Relaxed structures from a DFT study of the Si vacancy on Ni/Si-terminated δ-Ni2Si(001)

They can include metastable forms and reference structures, such as a clean host or a free molecule. Learned potentials proposed many of the starting structures, and made any amorphous part.

A slab (Ni80Si47), relaxed in r2SCAN with the first 56 atoms held:
127
Lattice="7.3951 -9.8632 0 7.3951 9.8632 0 0 0 24" pbc="T T F"
Si 6.471 -5.966 6.5
Si 10.168 -5.966 6.5
Si 2.773 -1.035 6.5
Si 6.471 -1.035 6.5
Si 10.168 -1.035 6.5
Si 13.866 -1.035 6.5
Si 6.471 3.897 6.5
Si 10.168 3.897 6.5
Ni 6.471 -8.239 6.881
Ni 2.773 -3.308 6.881
Ni 6.471 -3.308 6.881
Ni 10.168 -3.308 6.881
Ni 2.773 1.624 6.881
Ni 6.471 1.624 6.881
Ni 10.168 1.624 6.881
Ni 6.471 6.555 6.881
Ni 8.319 -6.555 7.722
Ni 4.622 -1.624 7.722
Ni 8.319 -1.624 7.722
Ni 12.017 -1.624 7.722
Ni 4.622 3.308 7.722
Ni 8.319 3.308 7.722
Ni 12.017 3.308 7.722
Ni 8.319 8.239 7.722
Si 4.622 -3.897 8.103
Si 8.32 -3.897 8.103
Si 0.924 1.035 8.103
Si 4.622 1.035 8.103
Si 8.32 1.035 8.103
Si 12.017 1.035 8.103
Si 4.622 5.966 8.103
Si 8.32 5.966 8.103
Ni 6.471 -5.141 8.745
Ni 10.168 -5.141 8.745
Ni 2.773 -0.209 8.745
Ni 6.471 -0.209 8.745
Ni 10.168 -0.209 8.745
Ni 13.866 -0.209 8.745
Ni 6.471 4.722 8.745
Ni 10.168 4.722 8.745
Ni 6.471 -7.607 9.362
Ni 2.773 -2.675 9.362
Ni 6.471 -2.675 9.362
Ni 10.168 -2.675 9.362
Ni 2.773 2.256 9.362
Ni 6.471 2.256 9.362
Ni 10.168 2.256 9.362
Ni 6.471 7.188 9.362
Si 8.32 -6.363 10.004
Si 4.622 -1.431 10.004
Si 8.32 -1.431 10.004
Si 12.017 -1.431 10.004
Si 4.622 3.501 10.004
Si 8.32 3.501 10.004
Si 12.017 3.501 10.004
Si 8.319 8.432 10.004
Ni 4.623 -4.075 10.374
Ni 8.32 -4.068 10.368
Ni 0.924 0.862 10.402
Ni 4.61 0.86 10.385
Ni 8.32 0.856 10.378
Ni 12.029 0.86 10.385
Ni 4.62 5.788 10.374
Ni 8.32 5.785 10.364
Ni 6.474 -5.766 11.238
Ni 10.165 -5.766 11.238
Ni 6.471 4.089 11.244
Ni 10.169 4.089 11.244
Ni 2.773 -0.836 11.258
Ni 6.464 -0.838 11.251
Ni 10.175 -0.838 11.251
Ni 13.866 -0.836 11.258
Si 2.775 -3.49 11.605
Si 6.473 -3.475 11.614
Si 10.166 -3.475 11.614
Si 6.466 1.445 11.618
Si 10.173 1.445 11.619
Si 6.469 6.373 11.605
Si 6.487 -8.416 11.655
Si 2.756 1.448 11.655
Ni 4.616 -2.236 12.247
Ni 8.32 -2.208 12.249
Ni 12.023 -2.236 12.247
Ni 4.622 2.69 12.244
Ni 8.32 2.691 12.245
Ni 12.017 2.69 12.244
Ni 8.32 7.622 12.217
Ni 8.319 -7.137 12.3
Ni 4.645 -4.689 12.818
Ni 8.32 -4.634 12.8
Ni 4.597 0.238 12.83
Ni 12.042 0.238 12.83
Ni 8.32 0.256 12.823
Ni 4.598 5.174 12.818
Ni 8.32 5.159 12.791
Ni 0.924 0.232 12.868
Si 6.478 -5.9 13.546
Si 10.161 -5.901 13.546
Si 2.718 -0.912 13.621
Si 6.453 -0.885 13.59
Si 10.186 -0.886 13.59
Si 13.921 -0.912 13.621
Si 6.46 4.005 13.576
Si 10.179 4.005 13.575
Ni 6.569 -8.156 13.93
Ni 2.792 -3.262 13.893
Ni 6.463 -3.166 13.905
Ni 10.176 -3.167 13.906
Ni 2.675 1.706 13.93
Ni 6.461 1.711 13.92
Ni 10.178 1.711 13.92
Ni 6.452 6.601 13.893
Ni 8.32 8.03 14.642
Ni 8.319 -6.238 14.722
Ni 4.592 -1.572 14.675
Ni 12.047 -1.573 14.675
Ni 8.32 -1.534 14.682
Ni 8.319 3.342 14.676
Ni 4.598 3.368 14.68
Ni 12.041 3.368 14.68
Si 4.637 -4.012 15.006
Si 8.319 -3.911 14.992
Si 8.319 0.919 15.02
Si 4.553 0.994 14.985
Si 12.086 0.994 14.985
Si 8.319 5.74 15.005
Si 4.607 5.851 15.006

A slab (Ni80Si47), relaxed in r2SCAN with the first 56 atoms held:
127
Lattice="7.3951 -9.8632 0 7.3951 9.8632 0 0 0 24" pbc="T T F"
Si 6.471 -5.966 6.5
Si 10.168 -5.966 6.5
Si 2.773 -1.035 6.5
Si 6.471 -1.035 6.5
Si 10.168 -1.035 6.5
Si 13.866 -1.035 6.5
Si 6.471 3.897 6.5
Si 10.168 3.897 6.5
Ni 6.471 -8.239 6.881
Ni 2.773 -3.308 6.881
Ni 6.471 -3.308 6.881
Ni 10.168 -3.308 6.881
Ni 2.773 1.624 6.881
Ni 6.471 1.624 6.881
Ni 10.168 1.624 6.881
Ni 6.471 6.555 6.881
Ni 8.319 -6.555 7.722
Ni 4.622 -1.624 7.722
Ni 8.319 -1.624 7.722
Ni 12.017 -1.624 7.722
Ni 4.622 3.308 7.722
Ni 8.319 3.308 7.722
Ni 12.017 3.308 7.722
Ni 8.319 8.239 7.722
Si 4.622 -3.897 8.103
Si 8.32 -3.897 8.103
Si 0.924 1.035 8.103
Si 4.622 1.035 8.103
Si 8.32 1.035 8.103
Si 12.017 1.035 8.103
Si 4.622 5.966 8.103
Si 8.32 5.966 8.103
Ni 6.471 -5.141 8.745
Ni 10.168 -5.141 8.745
Ni 2.773 -0.209 8.745
Ni 6.471 -0.209 8.745
Ni 10.168 -0.209 8.745
Ni 13.866 -0.209 8.745
Ni 6.471 4.722 8.745
Ni 10.168 4.722 8.745
Ni 6.471 -7.607 9.362
Ni 2.773 -2.675 9.362
Ni 6.471 -2.675 9.362
Ni 10.168 -2.675 9.362
Ni 2.773 2.256 9.362
Ni 6.471 2.256 9.362
Ni 10.168 2.256 9.362
Ni 6.471 7.188 9.362
Si 8.32 -6.363 10.004
Si 4.622 -1.431 10.004
Si 8.32 -1.431 10.004
Si 12.017 -1.431 10.004
Si 4.622 3.501 10.004
Si 8.32 3.501 10.004
Si 12.017 3.501 10.004
Si 8.319 8.432 10.004
Ni 4.624 -4.075 10.374
Ni 8.319 -4.068 10.368
Ni 0.924 0.861 10.401
Ni 4.611 0.86 10.385
Ni 8.32 0.856 10.378
Ni 12.028 0.86 10.385
Ni 4.62 5.788 10.374
Ni 8.32 5.785 10.363
Ni 6.474 -5.766 11.238
Ni 10.165 -5.766 11.238
Ni 6.471 4.089 11.244
Ni 10.169 4.089 11.244
Ni 2.773 -0.837 11.258
Ni 6.464 -0.838 11.25
Ni 10.175 -0.838 11.25
Ni 13.866 -0.836 11.258
Si 2.775 -3.49 11.605
Si 6.473 -3.475 11.614
Si 10.166 -3.475 11.614
Si 6.466 1.445 11.619
Si 10.173 1.445 11.619
Si 6.469 6.373 11.605
Si 6.487 -8.416 11.655
Si 2.756 1.447 11.655
Ni 4.617 -2.236 12.247
Ni 8.32 -2.208 12.249
Ni 12.023 -2.236 12.247
Ni 4.622 2.689 12.244
Ni 8.32 2.691 12.245
Ni 12.017 2.69 12.244
Ni 8.319 7.622 12.217
Ni 8.32 -7.137 12.3
Ni 4.645 -4.69 12.818
Ni 8.319 -4.635 12.799
Ni 4.597 0.238 12.83
Ni 12.042 0.238 12.83
Ni 8.319 0.255 12.823
Ni 4.599 5.174 12.818
Ni 8.32 5.159 12.791
Ni 0.924 0.231 12.868
Si 6.478 -5.9 13.546
Si 10.161 -5.899 13.546
Si 2.718 -0.911 13.622
Si 6.453 -0.887 13.589
Si 10.185 -0.887 13.589
Si 13.92 -0.911 13.622
Si 6.461 4.005 13.576
Si 10.179 4.005 13.576
Ni 6.568 -8.157 13.93
Ni 2.792 -3.262 13.893
Ni 6.463 -3.168 13.906
Ni 10.176 -3.169 13.906
Ni 2.676 1.707 13.93
Ni 6.461 1.71 13.92
Ni 10.179 1.711 13.92
Ni 6.452 6.601 13.893
Ni 8.319 8.03 14.642
Ni 8.32 -6.24 14.721
Ni 4.592 -1.573 14.674
Ni 12.046 -1.574 14.675
Ni 8.32 -1.535 14.681
Ni 8.32 3.342 14.676
Ni 4.598 3.367 14.68
Ni 12.041 3.367 14.681
Si 4.637 -4.013 15.006
Si 8.32 -3.913 14.992
Si 8.32 0.919 15.02
Si 4.553 0.993 14.985
Si 12.085 0.993 14.985
Si 8.319 5.739 15.005
Si 4.607 5.85 15.006

A slab (Ni80Si47), relaxed in r2SCAN with the first 56 atoms held:
127
Lattice="7.3951 -9.8632 0 7.3951 9.8632 0 0 0 24" pbc="T T F"
Si 6.471 -5.966 6.5
Si 10.168 -5.966 6.5
Si 2.773 -1.035 6.5
Si 6.471 -1.035 6.5
Si 10.168 -1.035 6.5
Si 13.866 -1.035 6.5
Si 6.471 3.897 6.5
Si 10.168 3.897 6.5
Ni 6.471 -8.239 6.881
Ni 2.773 -3.308 6.881
Ni 6.471 -3.308 6.881
Ni 10.168 -3.308 6.881
Ni 2.773 1.624 6.881
Ni 6.471 1.624 6.881
Ni 10.168 1.624 6.881
Ni 6.471 6.555 6.881
Ni 8.319 -6.555 7.722
Ni 4.622 -1.624 7.722
Ni 8.319 -1.624 7.722
Ni 12.017 -1.624 7.722
Ni 4.622 3.308 7.722
Ni 8.319 3.308 7.722
Ni 12.017 3.308 7.722
Ni 8.319 8.239 7.722
Si 4.622 -3.897 8.103
Si 8.32 -3.897 8.103
Si 0.924 1.035 8.103
Si 4.622 1.035 8.103
Si 8.32 1.035 8.103
Si 12.017 1.035 8.103
Si 4.622 5.966 8.103
Si 8.32 5.966 8.103
Ni 6.471 -5.141 8.745
Ni 10.168 -5.141 8.745
Ni 2.773 -0.209 8.745
Ni 6.471 -0.209 8.745
Ni 10.168 -0.209 8.745
Ni 13.866 -0.209 8.745
Ni 6.471 4.722 8.745
Ni 10.168 4.722 8.745
Ni 6.471 -7.607 9.362
Ni 2.773 -2.675 9.362
Ni 6.471 -2.675 9.362
Ni 10.168 -2.675 9.362
Ni 2.773 2.256 9.362
Ni 6.471 2.256 9.362
Ni 10.168 2.256 9.362
Ni 6.471 7.188 9.362
Si 8.32 -6.363 10.004
Si 4.622 -1.431 10.004
Si 8.32 -1.431 10.004
Si 12.017 -1.431 10.004
Si 4.622 3.501 10.004
Si 8.32 3.501 10.004
Si 12.017 3.501 10.004
Si 8.319 8.432 10.004
Ni 4.631 -4.07 10.369
Ni 8.318 -4.079 10.371
Ni 0.927 0.85 10.371
Ni 4.617 0.844 10.399
Ni 8.318 0.857 10.38
Ni 12.011 0.854 10.373
Ni 4.619 5.783 10.376
Ni 8.316 5.797 10.374
Ni 6.461 -5.762 11.225
Ni 13.864 -0.853 11.235
Ni 6.487 4.1 11.223
Ni 10.174 4.104 11.241
Ni 10.173 -5.829 11.307
Ni 2.775 -0.827 11.281
Ni 6.464 -0.827 11.251
Ni 10.163 -0.843 11.266
Si 6.463 -8.436 11.605
Si 10.164 -3.552 11.627
Si 2.781 -3.463 11.596
Si 6.485 -3.498 11.643
Si 6.471 1.439 11.633
Si 10.163 1.435 11.617
Si 2.765 1.48 11.619
Si 6.463 6.38 11.633
Ni 8.253 -7.174 12.234
Ni 4.638 -2.22 12.231
Ni 8.296 -2.223 12.242
Ni 4.657 2.687 12.239
Ni 8.332 2.709 12.244
Ni 12.012 2.699 12.239
Ni 12.008 -2.243 12.257
Ni 8.306 7.629 12.258
Ni 4.632 -4.683 12.797
Ni 8.366 -4.731 12.787
Ni 0.922 0.227 12.806
Ni 8.251 0.265 12.834
Ni 12.029 0.25 12.807
Ni 4.684 5.148 12.796
Ni 8.363 5.193 12.805
Ni 4.62 0.287 12.95
Si 6.475 -5.869 13.537
Si 6.516 4.048 13.529
Si 6.404 -0.962 13.598
Si 13.884 -0.949 13.559
Si 10.13 -0.793 13.628
Si 10.192 4.015 13.577
Si 2.82 -0.868 13.655
Ni 2.651 1.85 13.835
Ni 6.455 -8.178 13.901
Ni 2.762 -3.231 13.883
Ni 10.097 -3.043 13.851
Ni 10.157 1.721 13.913
Ni 6.475 1.811 13.938
Ni 6.536 -3.316 13.952
Ni 6.48 6.617 13.963
Ni 10.367 -5.484 14.391
Si 4.525 2.763 14.534
Ni 8.239 -6.562 14.676
Ni 4.626 -1.845 14.652
Ni 8.261 -1.534 14.694
Ni 12.011 -1.484 14.674
Ni 12.035 3.343 14.681
Ni 8.338 3.4 14.687
Ni 8.346 8.282 14.686
Si 11.894 -3.808 14.88
Si 4.612 -4.122 15.015
Si 8.445 -4.128 14.956
Si 0.928 0.893 15.004
Si 8.309 0.938 15.026
Si 12.004 0.926 15.019
Si 8.353 5.832 15.024

A slab (Ni80Si47), relaxed in r2SCAN with the first 56 atoms held:
127
Lattice="7.3951 -9.8632 0 7.3951 9.8632 0 0 0 24" pbc="T T F"
Si 6.471 -5.966 6.5
Si 10.168 -5.966 6.5
Si 2.773 -1.035 6.5
Si 6.471 -1.035 6.5
Si 10.168 -1.035 6.5
Si 13.866 -1.035 6.5
Si 6.471 3.897 6.5
Si 10.168 3.897 6.5
Ni 6.471 -8.239 6.881
Ni 2.773 -3.308 6.881
Ni 6.471 -3.308 6.881
Ni 10.168 -3.308 6.881
Ni 2.773 1.624 6.881
Ni 6.471 1.624 6.881
Ni 10.168 1.624 6.881
Ni 6.471 6.555 6.881
Ni 8.319 -6.555 7.722
Ni 4.622 -1.624 7.722
Ni 8.319 -1.624 7.722
Ni 12.017 -1.624 7.722
Ni 4.622 3.308 7.722
Ni 8.319 3.308 7.722
Ni 12.017 3.308 7.722
Ni 8.319 8.239 7.722
Si 4.622 -3.897 8.103
Si 8.32 -3.897 8.103
Si 0.924 1.035 8.103
Si 4.622 1.035 8.103
Si 8.32 1.035 8.103
Si 12.017 1.035 8.103
Si 4.622 5.966 8.103
Si 8.32 5.966 8.103
Ni 6.471 -5.141 8.745
Ni 10.168 -5.141 8.745
Ni 2.773 -0.209 8.745
Ni 6.471 -0.209 8.745
Ni 10.168 -0.209 8.745
Ni 13.866 -0.209 8.745
Ni 6.471 4.722 8.745
Ni 10.168 4.722 8.745
Ni 6.471 -7.607 9.362
Ni 2.773 -2.675 9.362
Ni 6.471 -2.675 9.362
Ni 10.168 -2.675 9.362
Ni 2.773 2.256 9.362
Ni 6.471 2.256 9.362
Ni 10.168 2.256 9.362
Ni 6.471 7.188 9.362
Si 8.32 -6.363 10.004
Si 4.622 -1.431 10.004
Si 8.32 -1.431 10.004
Si 12.017 -1.431 10.004
Si 4.622 3.501 10.004
Si 8.32 3.501 10.004
Si 12.017 3.501 10.004
Si 8.319 8.432 10.004
Ni 4.63 -4.073 10.368
Ni 8.318 -4.08 10.361
Ni 0.937 0.864 10.413
Ni 4.616 0.865 10.422
Ni 8.309 0.857 10.386
Ni 12.02 0.852 10.381
Ni 4.629 5.78 10.371
Ni 8.312 5.795 10.365
Ni 6.463 -5.779 11.225
Ni 2.776 -0.773 11.242
Ni 6.456 -0.823 11.247
Ni 13.881 -0.826 11.243
Ni 6.473 4.095 11.185
Ni 10.173 4.082 11.234
Ni 10.166 -5.83 11.305
Ni 10.168 -0.852 11.273
Si 6.487 -8.425 11.638
Si 2.781 -3.503 11.613
Si 6.484 -3.508 11.638
Si 10.173 -3.547 11.6
Si 10.168 1.416 11.627
Si 6.444 1.441 11.67
Si 2.774 1.528 11.689
Si 6.458 6.35 11.666
Ni 4.629 -2.239 12.206
Ni 8.292 -2.215 12.233
Ni 12.05 -2.218 12.231
Ni 8.326 2.687 12.229
Ni 12.007 2.673 12.233
Ni 8.318 7.622 12.196
Ni 8.287 -7.137 12.279
Ni 4.645 2.729 12.307
Ni 4.64 -4.722 12.786
Ni 8.314 -4.682 12.777
Ni 12.1 0.249 12.829
Ni 8.229 0.261 12.833
Ni 4.602 5.192 12.809
Ni 8.357 5.166 12.782
Ni 0.989 0.25 12.968
Ni 4.503 0.268 13.009
Si 6.55 3.972 13.412
Si 2.769 -1.262 13.46
Si 6.531 -5.866 13.557
Si 6.367 -0.981 13.584
Si 13.954 -1.033 13.571
Si 10.16 -0.746 13.63
Si 10.181 3.941 13.567
Ni 10.157 -2.997 13.785
Ni 6.568 -8.105 13.932
Ni 10.17 1.68 13.94
Ni 2.792 -3.487 13.964
Ni 6.528 -3.327 13.963
Ni 6.363 1.745 13.985
Ni 6.42 6.509 14.001
Ni 10.097 -5.77 14.127
Si 8.813 -7.713 14.399
Si 4.038 2.08 14.469
Ni 8.362 7.957 14.649
Ni 4.586 -1.905 14.654
Ni 8.271 -1.506 14.665
Ni 12.047 -1.5 14.666
Ni 8.293 3.323 14.689
Ni 12.076 3.323 14.66
Si 8.502 -3.93 14.893
Ni 2.685 0.402 14.899
Si 4.691 -4.191 15.043
Si 11.8 -3.829 14.968
Si 8.261 0.943 15.015
Si 12.087 0.952 15.005
Ni 5.12 3.927 15.013
Si 8.287 5.674 15.052

A slab (Ni80Si47), relaxed in r2SCAN with the first 56 atoms held:
127
Lattice="7.3951 -9.8632 0 7.3951 9.8632 0 0 0 24" pbc="T T F"
Si 6.471 -5.966 6.5
Si 10.168 -5.966 6.5
Si 2.773 -1.035 6.5
Si 6.471 -1.035 6.5
Si 10.168 -1.035 6.5
Si 13.866 -1.035 6.5
Si 6.471 3.897 6.5
Si 10.168 3.897 6.5
Ni 6.471 -8.239 6.881
Ni 2.773 -3.308 6.881
Ni 6.471 -3.308 6.881
Ni 10.168 -3.308 6.881
Ni 2.773 1.624 6.881
Ni 6.471 1.624 6.881
Ni 10.168 1.624 6.881
Ni 6.471 6.555 6.881
Ni 8.319 -6.555 7.722
Ni 4.622 -1.624 7.722
Ni 8.319 -1.624 7.722
Ni 12.017 -1.624 7.722
Ni 4.622 3.308 7.722
Ni 8.319 3.308 7.722
Ni 12.017 3.308 7.722
Ni 8.319 8.239 7.722
Si 4.622 -3.897 8.103
Si 8.32 -3.897 8.103
Si 0.924 1.035 8.103
Si 4.622 1.035 8.103
Si 8.32 1.035 8.103
Si 12.017 1.035 8.103
Si 4.622 5.966 8.103
Si 8.32 5.966 8.103
Ni 6.471 -5.141 8.745
Ni 10.168 -5.141 8.745
Ni 2.773 -0.209 8.745
Ni 6.471 -0.209 8.745
Ni 10.168 -0.209 8.745
Ni 13.866 -0.209 8.745
Ni 6.471 4.722 8.745
Ni 10.168 4.722 8.745
Ni 6.471 -7.607 9.362
Ni 2.773 -2.675 9.362
Ni 6.471 -2.675 9.362
Ni 10.168 -2.675 9.362
Ni 2.773 2.256 9.362
Ni 6.471 2.256 9.362
Ni 10.168 2.256 9.362
Ni 6.471 7.188 9.362
Si 8.32 -6.363 10.004
Si 4.622 -1.431 10.004
Si 8.32 -1.431 10.004
Si 12.017 -1.431 10.004
Si 4.622 3.501 10.004
Si 8.32 3.501 10.004
Si 12.017 3.501 10.004
Si 8.319 8.432 10.004
Ni 4.625 -4.066 10.374
Ni 8.322 -4.08 10.376
Ni 0.929 0.844 10.399
Ni 4.619 0.85 10.371
Ni 8.326 0.854 10.373
Ni 12.019 0.857 10.38
Ni 4.623 5.785 10.371
Ni 8.31 5.793 10.369
Ni 6.455 -5.763 11.223
Ni 6.473 -0.853 11.235
Ni 6.48 4.102 11.225
Ni 10.162 4.104 11.241
Ni 10.164 -5.829 11.307
Ni 2.772 -0.827 11.281
Ni 10.173 -0.844 11.266
Ni 13.873 -0.827 11.251
Si 6.471 -8.425 11.633
Si 10.172 -3.552 11.627
Si 2.766 -3.463 11.596
Si 6.479 -3.483 11.633
Si 6.478 1.427 11.605
Si 10.173 1.435 11.617
Si 2.781 1.48 11.619
Si 6.456 6.366 11.643
Ni 8.285 -7.177 12.238
Ni 12.041 -2.223 12.242
Ni 4.689 2.69 12.234
Ni 8.325 2.699 12.239
Ni 12.004 2.708 12.244
Ni 8.304 7.644 12.231
Ni 4.635 -2.234 12.258
Ni 8.328 -2.243 12.258
Ni 4.578 -4.67 12.805
Ni 8.258 -4.715 12.796
Ni 4.624 0.227 12.806
Ni 8.307 0.251 12.807
Ni 12.085 0.265 12.834
Ni 4.576 5.133 12.787
Ni 8.31 5.18 12.796
Ni 0.926 0.286 12.949
Si 6.425 -5.814 13.53
Si 6.466 3.994 13.537
Si 13.933 -0.962 13.598
Si 6.453 -0.949 13.559
Si 10.207 -0.793 13.629
Si 10.145 4.015 13.577
Si 2.726 -0.868 13.656
Ni 10.24 -3.042 13.85
Ni 2.894 1.85 13.835
Ni 6.467 -8.052 13.938
Ni 2.784 -3.231 13.883
Ni 6.486 1.685 13.901
Ni 10.179 1.721 13.913
Ni 6.461 -3.247 13.963
Ni 6.406 6.547 13.952
Ni 9.97 -5.483 14.392
Si 8.416 -7.097 14.533
Ni 4.595 -1.581 14.686
Ni 8.325 -1.483 14.675
Ni 12.075 -1.534 14.693
Ni 4.702 3.301 14.676
Ni 8.302 3.343 14.681
Ni 11.998 3.401 14.687
Ni 8.316 8.018 14.652
Si 8.443 -3.805 14.879
Si 4.588 -4.03 15.024
Si 4.618 0.893 15.004
Si 8.333 0.928 15.019
Si 12.028 0.939 15.026
Si 4.497 5.736 14.957
Si 8.33 5.741 15.015

A slab (Ni80Si47), relaxed in r2SCAN with the first 56 atoms held:
127
Lattice="7.3951 -9.8632 0 7.3951 9.8632 0 0 0 24" pbc="T T F"
Si 6.471 -5.966 6.5
Si 10.168 -5.966 6.5
Si 2.773 -1.035 6.5
Si 6.471 -1.035 6.5
Si 10.168 -1.035 6.5
Si 13.866 -1.035 6.5
Si 6.471 3.897 6.5
Si 10.168 3.897 6.5
Ni 6.471 -8.239 6.881
Ni 2.773 -3.308 6.881
Ni 6.471 -3.308 6.881
Ni 10.168 -3.308 6.881
Ni 2.773 1.624 6.881
Ni 6.471 1.624 6.881
Ni 10.168 1.624 6.881
Ni 6.471 6.555 6.881
Ni 8.319 -6.555 7.722
Ni 4.622 -1.624 7.722
Ni 8.319 -1.624 7.722
Ni 12.017 -1.624 7.722
Ni 4.622 3.308 7.722
Ni 8.319 3.308 7.722
Ni 12.017 3.308 7.722
Ni 8.319 8.239 7.722
Si 4.622 -3.897 8.103
Si 8.32 -3.897 8.103
Si 0.924 1.035 8.103
Si 4.622 1.035 8.103
Si 8.32 1.035 8.103
Si 12.017 1.035 8.103
Si 4.622 5.966 8.103
Si 8.32 5.966 8.103
Ni 6.471 -5.141 8.745
Ni 10.168 -5.141 8.745
Ni 2.773 -0.209 8.745
Ni 6.471 -0.209 8.745
Ni 10.168 -0.209 8.745
Ni 13.866 -0.209 8.745
Ni 6.471 4.722 8.745
Ni 10.168 4.722 8.745
Ni 6.471 -7.607 9.362
Ni 2.773 -2.675 9.362
Ni 6.471 -2.675 9.362
Ni 10.168 -2.675 9.362
Ni 2.773 2.256 9.362
Ni 6.471 2.256 9.362
Ni 10.168 2.256 9.362
Ni 6.471 7.188 9.362
Si 8.32 -6.363 10.004
Si 4.622 -1.431 10.004
Si 8.32 -1.431 10.004
Si 12.017 -1.431 10.004
Si 4.622 3.501 10.004
Si 8.32 3.501 10.004
Si 12.017 3.501 10.004
Si 8.319 8.432 10.004
Ni 4.626 -4.071 10.373
Ni 8.319 -4.089 10.379
Ni 0.934 0.847 10.377
Ni 12.01 0.847 10.372
Ni 4.61 0.864 10.415
Ni 8.311 0.852 10.382
Ni 4.621 5.781 10.369
Ni 8.323 5.795 10.376
Ni 6.45 -5.752 11.228
Ni 2.774 -0.776 11.233
Ni 6.451 -0.831 11.248
Ni 13.886 -0.85 11.234
Ni 6.482 4.099 11.221
Ni 10.179 4.078 11.246
Ni 10.172 -5.814 11.308
Ni 10.161 -0.86 11.291
Si 6.467 -8.46 11.609
Si 2.781 -3.519 11.628
Si 6.483 -3.514 11.649
Si 10.17 -3.53 11.607
Si 10.164 1.424 11.617
Si 6.466 6.365 11.63
Si 6.451 1.434 11.654
Si 2.767 1.54 11.686
Ni 8.234 -7.176 12.157
Ni 4.622 -2.24 12.211
Ni 8.275 -2.239 12.241
Ni 12.056 -2.213 12.234
Ni 8.322 2.684 12.225
Ni 12.026 2.68 12.237
Ni 8.335 7.621 12.243
Ni 4.674 2.751 12.267
Ni 4.676 -4.727 12.812
Ni 8.364 -4.735 12.842
Ni 8.218 0.255 12.82
Ni 12.052 0.257 12.807
Ni 4.657 5.207 12.805
Ni 8.292 5.153 12.798
Ni 1.014 0.26 12.866
Ni 4.499 0.298 12.975
Si 2.803 -1.238 13.451
Si 6.624 -5.963 13.578
Si 6.345 -0.956 13.586
Si 13.936 -0.952 13.555
Si 6.396 3.977 13.555
Si 10.171 3.993 13.581
Si 10.138 -0.684 13.68
Ni 10.168 -2.914 13.778
Ni 6.474 -8.223 13.921
Ni 6.296 1.745 13.946
Ni 10.144 1.731 13.918
Ni 2.761 -3.451 13.96
Ni 6.526 -3.304 13.964
Ni 6.463 6.625 13.955
Si 3.714 2.317 14.259
Ni 8.807 -7.318 14.425
Ni 10.292 -5.345 14.396
Ni 12.087 3.332 14.645
Ni 8.245 3.353 14.645
Ni 4.582 -1.878 14.674
Ni 8.245 -1.471 14.667
Ni 12.046 -1.455 14.666
Ni 8.364 8.142 14.721
Si 8.509 -3.841 14.914
Si 11.885 -3.773 14.9
Ni 2.777 0.404 14.896
Si 4.676 -4.173 15.038
Si 11.999 0.934 15.03
Si 8.213 1.007 14.98
Si 8.265 5.727 15.036
Si 0.606 0.549 15.194
